Relaxed structures from a DFT study of B on Ge's site at the Lomer edge dislocation in Ge (Fd-3m)

They can include metastable forms and reference structures, such as a clean host or a free molecule. Learned potentials proposed many of the starting structures, and made any amorphous part.

The defect in the dipole's cell (BGe559, charge +1), relaxed in r2SCAN:
560
Lattice="19.962 -20.1924 -2.0262 19.9653 20.1924 1.9898 0 0 16.0607" pbc="T T T"
Ge 30.611 -4.61 -0.253
Ge 28.606 -6.245 -0.06
Ge 32.618 -6.249 -0.061
Ge 20.046 -18.04 -0.022
Ge 18.161 -16.563 -0.027
Ge 22.151 -16.592 -0.023
Ge 20.5 -12.272 -0.023
Ge 24.51 -12.265 -0.025
Ge 16.601 -12.21 -0.018
Ge 12.664 -12.087 -0.016
Ge 10.648 -10.768 -0.009
Ge 14.673 -10.767 -0.016
Ge 18.573 -10.79 -0.02
Ge 22.507 -10.817 -0.026
Ge 26.575 -10.836 -0.028
Ge 8.639 -6.779 -0.006
Ge 12.64 -6.778 -0.013
Ge 16.524 -6.609 -0.018
Ge 20.407 -6.483 -0.025
Ge 24.445 -6.438 -0.03
Ge 10.641 -5.484 -0.008
Ge 6.772 -5.273 -0.006
Ge 14.511 -5.271 -0.011
Ge 18.366 -5.054 -0.02
Ge 22.352 -5.026 -0.025
Ge 34.8 -4.951 -0.046
Ge 26.422 -4.946 -0.04
Ge 9.391 -1.318 -0.009
Ge 11.885 -1.318 -0.006
Ge 5.629 -0.827 -0.003
Ge 15.648 -0.825 -0.016
Ge 1.594 -0.75 -0.003
Ge 19.692 -0.747 -0.022
Ge 23.752 -0.693 -0.03
Ge 37.472 -0.696 -0.043
Ge 30.616 -3.246 1.911
Ge 19.68 -19.445 1.987
Ge 22.34 -15.157 1.985
Ge 18.359 -15.141 1.982
Ge 20.397 -13.702 1.983
Ge 24.429 -13.733 1.982
Ge 16.528 -13.581 1.989
Ge 10.642 -9.431 1.997
Ge 14.669 -9.427 1.991
Ge 18.575 -9.395 1.987
Ge 22.513 -9.362 1.981
Ge 26.592 -9.317 1.97
Ge 30.61 -9.316 1.973
Ge 8.626 -8.111 2.002
Ge 12.662 -8.11 1.996
Ge 16.6 -7.981 1.991
Ge 20.502 -7.912 1.983
Ge 24.513 -7.908 1.977
Ge 28.604 -7.784 1.952
Ge 10.639 -4.181 1.999
Ge 6.862 -3.911 2.002
Ge 14.415 -3.91 1.995
Ge 18.171 -3.637 1.985
Ge 22.166 -3.591 1.981
Ge 26.293 -3.487 1.971
Ge 34.934 -3.491 1.966
Ge 8.865 -2.607 1.998
Ge 12.413 -2.607 2.002
Ge 5.185 -2.224 2.005
Ge 16.096 -2.221 1.993
Ge 20.058 -2.153 1.989
Ge 24.092 -2.107 1.982
Ge 37.134 -2.11 1.968
Ge 28.271 -1.964 1.973
Ge 32.958 -1.966 1.967
Ge 8.272 1.969 2.001
Ge 13.009 1.968 1.996
Ge 4.104 2.109 2.004
Ge 17.181 2.107 1.992
Ge 21.209 2.15 1.986
Ge 25.181 2.197 1.966
Ge 36.049 2.199 1.954
Ge 28.841 2.596 1.971
Ge 32.393 2.596 1.974
Ge 10.639 3.242 1.998
Ge 6.301 3.496 2
Ge 14.982 3.493 1.997
Ge 19.102 3.595 1.995
Ge 23.103 3.624 1.986
Ge 26.843 3.904 1.981
Ge 34.391 3.905 1.974
Ge 30.618 4.169 1.973
Ge 8.624 7.836 1.998
Ge 12.667 7.834 1.996
Ge 16.744 7.921 1.996
Ge 20.756 7.914 1.992
Ge 24.655 7.978 1.986
Ge 28.593 8.104 1.981
Ge 10.645 9.35 1.994
Ge 14.678 9.352 1.994
Ge 18.747 9.369 1.994
Ge 22.683 9.396 1.989
Ge 26.587 9.422 1.987
Ge 24.725 13.578 1.987
Ge 16.816 13.748 1.992
Ge 20.848 13.701 1.991
Ge 22.888 15.131 1.989
Ge 18.906 15.161 1.989
Ge 20.051 -18.037 3.996
Ge 18.172 -16.552 3.994
Ge 22.155 -16.59 3.993
Ge 20.499 -12.274 3.993
Ge 24.513 -12.261 3.987
Ge 16.601 -12.211 3.997
Ge 12.663 -12.09 4
Ge 10.648 -10.769 4.006
Ge 14.672 -10.769 3.999
Ge 18.573 -10.791 3.995
Ge 22.507 -10.817 3.989
Ge 26.58 -10.828 3.981
Ge 8.64 -6.779 4.009
Ge 12.639 -6.778 4.002
Ge 16.523 -6.61 3.998
Ge 20.404 -6.485 3.99
Ge 24.439 -6.442 3.986
Ge 28.568 -6.297 3.982
Ge 32.656 -6.3 3.979
Ge 10.641 -5.484 4.007
Ge 6.772 -5.274 4.009
Ge 14.511 -5.271 4.004
Ge 18.364 -5.054 3.995
Ge 22.347 -5.025 3.99
Ge 26.411 -4.945 3.984
Ge 34.812 -4.949 3.978
Ge 30.612 -4.763 3.954
Ge 9.392 -1.318 4.006
Ge 11.885 -1.318 4.009
Ge 5.632 -0.826 4.012
Ge 15.645 -0.825 3.999
Ge 1.602 -0.749 4.013
Ge 19.684 -0.746 3.995
Ge 23.736 -0.691 3.989
Ge 37.49 -0.694 3.977
Ge 27.844 -0.556 3.983
Ge 33.388 -0.557 3.977
Ge 7.861 0.552 4.01
Ge 13.417 0.552 4.004
Ge 3.758 0.692 4.013
Ge 17.527 0.691 4.001
Ge 21.579 0.746 3.997
Ge 25.621 0.821 3.992
Ge 35.612 0.822 3.977
Ge 29.371 1.317 3.984
Ge 31.863 1.316 3.987
Ge 10.643 4.78 4.005
Ge 6.438 4.96 4.008
Ge 14.849 4.957 4.003
Ge 18.912 5.03 4.001
Ge 22.898 5.046 3.993
Ge 26.744 5.265 3.987
Ge 34.483 5.267 3.981
Ge 30.615 5.475 3.98
Ge 8.593 6.316 4.005
Ge 12.692 6.313 4.003
Ge 16.821 6.453 4.003
Ge 20.859 6.483 3.999
Ge 24.734 6.607 3.994
Ge 28.617 6.771 3.989
Ge 32.615 6.772 3.981
Ge 18.744 10.823 4.001
Ge 22.681 10.791 3.996
Ge 26.582 10.762 3.994
Ge 14.667 10.87 3.993
Ge 24.655 12.207 3.995
Ge 16.744 12.279 3.998
Ge 20.753 12.273 3.997
Ge 12.655 12.405 3.976
Ge 23.076 16.549 3.997
Ge 19.09 16.595 3.998
Ge 21.197 18.036 3.995
Ge 19.68 -19.445 6.004
Ge 22.343 -15.154 6.001
Ge 18.36 -15.14 6.007
Ge 20.398 -13.701 6.002
Ge 24.433 -13.727 5.998
Ge 16.529 -13.581 6.006
Ge 10.642 -9.431 6.012
Ge 14.669 -9.427 6.005
Ge 18.574 -9.396 6.003
Ge 22.511 -9.363 5.997
Ge 26.581 -9.331 5.996
Ge 30.61 -9.326 5.994
Ge 8.626 -8.112 6.017
Ge 12.662 -8.11 6.011
Ge 16.6 -7.981 6.006
Ge 20.501 -7.912 6
Ge 24.511 -7.909 5.996
Ge 28.59 -7.811 5.995
Ge 10.639 -4.182 6.014
Ge 6.863 -3.911 6.017
Ge 14.415 -3.91 6.01
Ge 18.169 -3.637 6.001
Ge 22.161 -3.593 5.997
Ge 26.28 -3.488 5.995
Ge 34.947 -3.493 5.991
Ge 30.617 -3.241 5.994
Ge 8.865 -2.607 6.014
Ge 12.413 -2.607 6.017
Ge 5.186 -2.224 6.02
Ge 16.095 -2.22 6.009
Ge 20.054 -2.152 6.005
Ge 24.082 -2.105 6
Ge 37.143 -2.108 5.987
Ge 28.253 -1.964 5.997
Ge 32.977 -1.965 5.99
Ge 8.273 1.97 6.017
Ge 13.008 1.969 6.011
Ge 4.107 2.111 6.02
Ge 17.178 2.109 6.008
Ge 21.205 2.152 6.004
Ge 25.164 2.215 6
Ge 36.066 2.217 5.987
Ge 28.844 2.605 5.99
Ge 32.39 2.605 5.994
Ge 10.639 3.244 6.014
Ge 6.303 3.498 6.016
Ge 14.98 3.494 6.013
Ge 19.099 3.597 6.011
Ge 23.092 3.635 6.008
Ge 26.842 3.907 5.998
Ge 34.393 3.908 5.991
Ge 30.617 4.18 5.993
Ge 8.624 7.838 6.012
Ge 12.667 7.836 6.01
Ge 16.741 7.926 6.008
Ge 20.757 7.912 6.007
Ge 24.655 7.977 6.001
Ge 28.594 8.101 5.996
Ge 10.646 9.35 6.008
Ge 14.673 9.36 6.004
Ge 18.747 9.368 6.009
Ge 22.683 9.396 6.004
Ge 26.588 9.42 6.002
Ge 24.726 13.578 6.002
Ge 16.821 13.744 6.008
Ge 20.851 13.7 6.006
Ge 22.89 15.132 6.004
Ge 18.911 15.161 6.005
Ge 20.047 -18.039 8.013
Ge 18.161 -16.562 8.015
Ge 22.152 -16.59 8.007
Ge 20.501 -12.271 8.01
Ge 24.513 -12.26 8.009
Ge 16.601 -12.209 8.013
Ge 12.664 -12.087 8.016
Ge 10.648 -10.768 8.021
Ge 14.673 -10.767 8.014
Ge 18.574 -10.79 8.011
Ge 22.508 -10.815 8.006
Ge 26.58 -10.828 8.011
Ge 8.64 -6.78 8.024
Ge 12.639 -6.778 8.018
Ge 16.523 -6.61 8.013
Ge 20.404 -6.485 8.006
Ge 24.439 -6.442 8.005
Ge 28.568 -6.297 8.008
Ge 32.657 -6.3 8.007
Ge 10.641 -5.485 8.023
Ge 6.772 -5.274 8.025
Ge 14.511 -5.271 8.019
Ge 18.364 -5.054 8.011
Ge 22.347 -5.025 8.007
Ge 26.411 -4.945 8.008
Ge 34.812 -4.949 8.003
Ge 30.612 -4.763 8.034
Ge 9.392 -1.318 8.022
Ge 11.885 -1.318 8.024
Ge 5.633 -0.826 8.028
Ge 15.645 -0.825 8.015
Ge 1.602 -0.749 8.03
Ge 19.684 -0.746 8.011
Ge 23.735 -0.692 8.009
Ge 37.489 -0.694 7.997
Ge 27.844 -0.556 8.009
Ge 33.388 -0.557 8.003
Ge 7.861 0.552 8.025
Ge 13.417 0.552 8.02
Ge 3.757 0.692 8.028
Ge 17.527 0.691 8.017
Ge 21.579 0.746 8.014
Ge 25.621 0.821 8.011
Ge 35.612 0.822 7.997
Ge 29.371 1.317 7.998
Ge 31.863 1.316 8.001
Ge 10.643 4.782 8.021
Ge 6.439 4.962 8.024
Ge 14.848 4.959 8.02
Ge 18.91 5.033 8.017
Ge 22.897 5.046 8.018
Ge 26.743 5.265 8.005
Ge 34.484 5.268 8
Ge 30.615 5.475 8.005
Ge 8.593 6.319 8.022
Ge 12.692 6.316 8.02
Ge 16.818 6.459 8.019
Ge 20.858 6.484 8.019
Ge 24.733 6.607 8.011
Ge 28.617 6.771 8.007
Ge 32.615 6.772 8
Ge 18.746 10.822 8.017
Ge 22.681 10.79 8.012
Ge 26.582 10.762 8.008
Ge 14.677 10.857 8.019
Ge 24.655 12.206 8.01
Ge 16.746 12.278 8.017
Ge 20.754 12.273 8.013
Ge 12.667 12.379 8.019
Ge 23.078 16.549 8.013
Ge 19.096 16.593 8.014
Ge 21.201 18.037 8.011
Ge 19.669 -19.448 10.019
Ge 22.34 -15.157 10.016
Ge 18.36 -15.139 10.019
Ge 20.398 -13.701 10.016
Ge 24.429 -13.733 10.013
Ge 16.528 -13.581 10.02
Ge 10.642 -9.43 10.028
Ge 14.669 -9.426 10.021
Ge 18.575 -9.395 10.019
Ge 22.514 -9.362 10.014
Ge 26.592 -9.317 10.023
Ge 30.61 -9.316 10.015
Ge 8.626 -8.111 10.033
Ge 12.662 -8.109 10.027
Ge 16.6 -7.98 10.022
Ge 20.503 -7.912 10.016
Ge 24.513 -7.907 10.016
Ge 28.604 -7.784 10.038
Ge 10.639 -4.182 10.029
Ge 6.862 -3.911 10.032
Ge 14.415 -3.91 10.026
Ge 18.171 -3.637 10.016
Ge 22.166 -3.591 10.014
Ge 26.294 -3.487 10.019
Ge 34.934 -3.491 10.016
Ge 8.865 -2.608 10.029
Ge 12.413 -2.607 10.032
Ge 5.185 -2.224 10.035
Ge 16.096 -2.221 10.024
Ge 20.058 -2.153 10.02
Ge 24.092 -2.108 10.019
Ge 37.134 -2.111 10.005
Ge 28.271 -1.964 10.02
Ge 32.958 -1.967 10.013
Ge 8.272 1.97 10.032
Ge 13.009 1.969 10.027
Ge 4.105 2.11 10.036
Ge 17.181 2.108 10.024
Ge 21.208 2.15 10.021
Ge 25.18 2.197 10.033
Ge 36.049 2.199 10.02
Ge 28.841 2.596 10.009
Ge 32.393 2.596 10.014
Ge 10.639 3.244 10.029
Ge 6.302 3.498 10.031
Ge 14.981 3.494 10.028
Ge 19.101 3.596 10.025
Ge 23.103 3.624 10.029
Ge 26.843 3.904 10.014
Ge 34.391 3.905 10.007
Ge 30.618 4.169 10.013
Ge 8.624 7.838 10.032
Ge 12.667 7.836 10.03
Ge 16.741 7.926 10.029
Ge 20.755 7.914 10.024
Ge 24.655 7.978 10.017
Ge 28.592 8.104 10.012
Ge 10.646 9.35 10.033
Ge 14.673 9.36 10.033
Ge 18.746 9.37 10.026
Ge 22.683 9.396 10.02
Ge 26.586 9.422 10.018
Ge 24.726 13.578 10.017
Ge 16.821 13.744 10.026
Ge 20.851 13.7 10.022
Ge 22.89 15.131 10.02
Ge 18.911 15.161 10.022
Ge 30.616 -3.246 10.077
Ge 20.046 -18.04 12.026
Ge 18.163 -16.56 12.024
Ge 22.151 -16.592 12.023
Ge 20.5 -12.272 12.024
Ge 24.51 -12.265 12.02
Ge 16.601 -12.21 12.028
Ge 12.663 -12.087 12.031
Ge 10.648 -10.768 12.036
Ge 14.673 -10.768 12.029
Ge 18.573 -10.791 12.026
Ge 22.507 -10.817 12.021
Ge 26.575 -10.836 12.02
Ge 8.639 -6.779 12.04
Ge 12.64 -6.778 12.033
Ge 16.524 -6.609 12.029
Ge 20.407 -6.483 12.022
Ge 24.445 -6.438 12.021
Ge 28.606 -6.246 12.05
Ge 32.618 -6.248 12.048
Ge 10.641 -5.484 12.038
Ge 6.772 -5.273 12.04
Ge 14.512 -5.271 12.035
Ge 18.366 -5.054 12.026
Ge 22.352 -5.026 12.023
Ge 34.8 -4.951 12.028
Ge 26.422 -4.946 12.032
Ge 9.391 -1.318 12.037
Ge 11.885 -1.318 12.039
Ge 5.629 -0.827 12.043
Ge 15.648 -0.825 12.03
Ge 1.594 -0.75 12.046
Ge 19.692 -0.747 12.027
Ge 23.752 -0.693 12.028
Ge 37.472 -0.696 12.016
Ge 7.859 0.552 12.04
Ge 13.419 0.551 12.035
Ge 3.753 0.691 12.043
Ge 17.532 0.689 12.032
Ge 21.589 0.743 12.029
Ge 25.664 0.788 12.043
Ge 35.567 0.788 12.028
Ge 29.372 1.308 12.017
Ge 31.859 1.307 12.02
Ge 10.643 4.78 12.037
Ge 6.438 4.96 12.039
Ge 14.849 4.957 12.035
Ge 18.912 5.03 12.032
Ge 22.897 5.047 12.03
Ge 26.744 5.265 12.02
Ge 34.482 5.268 12.015
Ge 30.615 5.477 12.016
Ge 8.593 6.316 12.038
Ge 12.693 6.314 12.036
Ge 16.821 6.453 12.034
Ge 20.858 6.485 12.032
Ge 24.734 6.606 12.025
Ge 28.616 6.772 12.021
Ge 32.615 6.773 12.014
Ge 18.744 10.823 12.033
Ge 22.68 10.791 12.027
Ge 26.582 10.763 12.024
Ge 14.667 10.871 12.045
Ge 24.654 12.207 12.026
Ge 16.744 12.28 12.037
Ge 20.753 12.273 12.03
Ge 23.076 16.549 12.028
Ge 19.091 16.595 12.031
Ge 21.197 18.036 12.027
Ge 27.917 -0.624 12.081
Ge 33.311 -0.626 12.074
Ge 12.655 12.405 12.063
Ge 30.612 -4.61 12.242
Ge 19.669 -19.448 14.032
Ge 22.34 -15.157 14.03
Ge 18.36 -15.139 14.031
Ge 20.398 -13.701 14.03
Ge 24.429 -13.734 14.028
Ge 16.527 -13.582 14.035
Ge 10.642 -9.43 14.043
Ge 14.669 -9.426 14.036
Ge 18.574 -9.395 14.033
Ge 22.512 -9.362 14.028
Ge 26.583 -9.331 14.027
Ge 30.61 -9.315 14.025
Ge 8.626 -8.111 14.048
Ge 12.662 -8.109 14.042
Ge 16.6 -7.981 14.037
Ge 20.502 -7.913 14.03
Ge 24.512 -7.909 14.027
Ge 28.586 -7.802 14.025
Ge 10.639 -4.181 14.045
Ge 6.859 -3.91 14.047
Ge 14.418 -3.909 14.041
Ge 18.18 -3.636 14.031
Ge 22.193 -3.588 14.027
Ge 26.379 -3.464 14.025
Ge 34.848 -3.469 14.021
B 30.621 -3.341 14.025
Ge 8.864 -2.608 14.044
Ge 12.414 -2.607 14.048
Ge 16.102 -2.221 14.039
Ge 20.073 -2.154 14.035
Ge 24.133 -2.112 14.031
Ge 28.54 -2.134 14.027
Ge 32.689 -2.134 14.021
Ge 37.091 -2.116 14.017
Ge 8.272 1.969 14.047
Ge 13.009 1.968 14.042
Ge 17.181 2.107 14.038
Ge 21.209 2.149 14.034
Ge 25.175 2.2 14.03
Ge 36.054 2.202 14.017
Ge 28.843 2.601 14.02
Ge 32.39 2.6 14.024
Ge 10.639 3.242 14.044
Ge 6.301 3.496 14.046
Ge 14.982 3.493 14.043
Ge 19.102 3.594 14.04
Ge 23.101 3.627 14.038
Ge 26.842 3.903 14.028
Ge 34.392 3.904 14.021
Ge 30.617 4.175 14.024
Ge 8.624 7.836 14.045
Ge 12.667 7.834 14.043
Ge 16.745 7.922 14.041
Ge 20.756 7.914 14.038
Ge 24.656 7.977 14.032
Ge 28.593 8.104 14.027
Ge 10.645 9.35 14.047
Ge 14.678 9.352 14.043
Ge 18.747 9.369 14.04
Ge 22.684 9.396 14.035
Ge 26.587 9.421 14.033
Ge 24.725 13.579 14.033
Ge 16.816 13.749 14.043
Ge 20.848 13.702 14.038
Ge 22.888 15.132 14.035
Ge 18.907 15.161 14.038
Ge 5.179 -2.224 14.05
Ge 4.104 2.109 14.05
Ge 27.918 -0.624 15.971
Ge 33.311 -0.625 15.966
Ge 13.419 0.551 16.049
Ge 17.532 0.689 16.046
Ge 21.589 0.743 16.042
Ge 25.664 0.788 16.021
Ge 35.568 0.789 16.006
Ge 29.372 1.308 16.026
Ge 31.86 1.307 16.028
Ge 14.849 4.957 16.049
Ge 18.912 5.03 16.046
Ge 22.897 5.047 16.042
Ge 26.745 5.265 16.033
Ge 34.482 5.267 16.027
Ge 30.615 5.477 16.03
Ge 12.693 6.313 16.05
Ge 16.821 6.453 16.049
Ge 20.858 6.484 16.046
Ge 24.734 6.606 16.04
Ge 28.617 6.772 16.036
Ge 32.615 6.773 16.029
Ge 18.745 10.822 16.047
Ge 22.681 10.791 16.042
Ge 26.582 10.763 16.039
Ge 14.676 10.857 16.049
Ge 24.655 12.207 16.04
Ge 16.746 12.277 16.048
Ge 20.754 12.272 16.044
Ge 12.673 12.388 16.05
Ge 19.063 16.598 16.045
Ge 23.067 16.55 16.043
Ge 21.182 18.034 16.041
Ge 7.859 0.552 16.055
Ge 3.753 0.691 16.057
Ge 10.643 4.779 16.051
Ge 6.438 4.96 16.054
Ge 8.593 6.315 16.052
